Relaxed structures from a DFT study of a free-standing 0.67 nm thick (110) film of Mo (Im-3m); 3 atomic layers, with 7.1 H atoms/nm² adsorbed in an ordered layer on the top face

They can include metastable forms, forms that only their symmetry keeps from distorting, and reference structures, such as a clean host or a free molecule. Many lattices were held, and may come from another functional.

A film (1 H and 6 Mo atoms), relaxed in PBEsol:
7
Lattice="1.821 2.5753 0 -3.642 2.5753 0 0 0 19.5" pbc="T T F"
Mo -3.449 2.443 7.689
Mo -0.711 2.442 7.694
Mo -1.625 1.159 9.783
Mo -2.535 3.733 9.804
Mo -3.44 2.445 11.92
Mo -0.742 2.47 11.959
H -1.123 0.808 12.987

A film (1 H and 6 Mo atoms), relaxed in r2SCAN:
7
Lattice="1.821 2.5753 0 -3.642 2.5753 0 0 0 19.5" pbc="T T F"
Mo -3.623 2.572 7.477
Mo -0.876 2.562 7.478
Mo -1.792 1.278 9.629
Mo -2.7 3.851 9.615
Mo -3.569 2.534 11.827
Mo -0.886 2.568 11.781
H 0.43 1.638 12.866
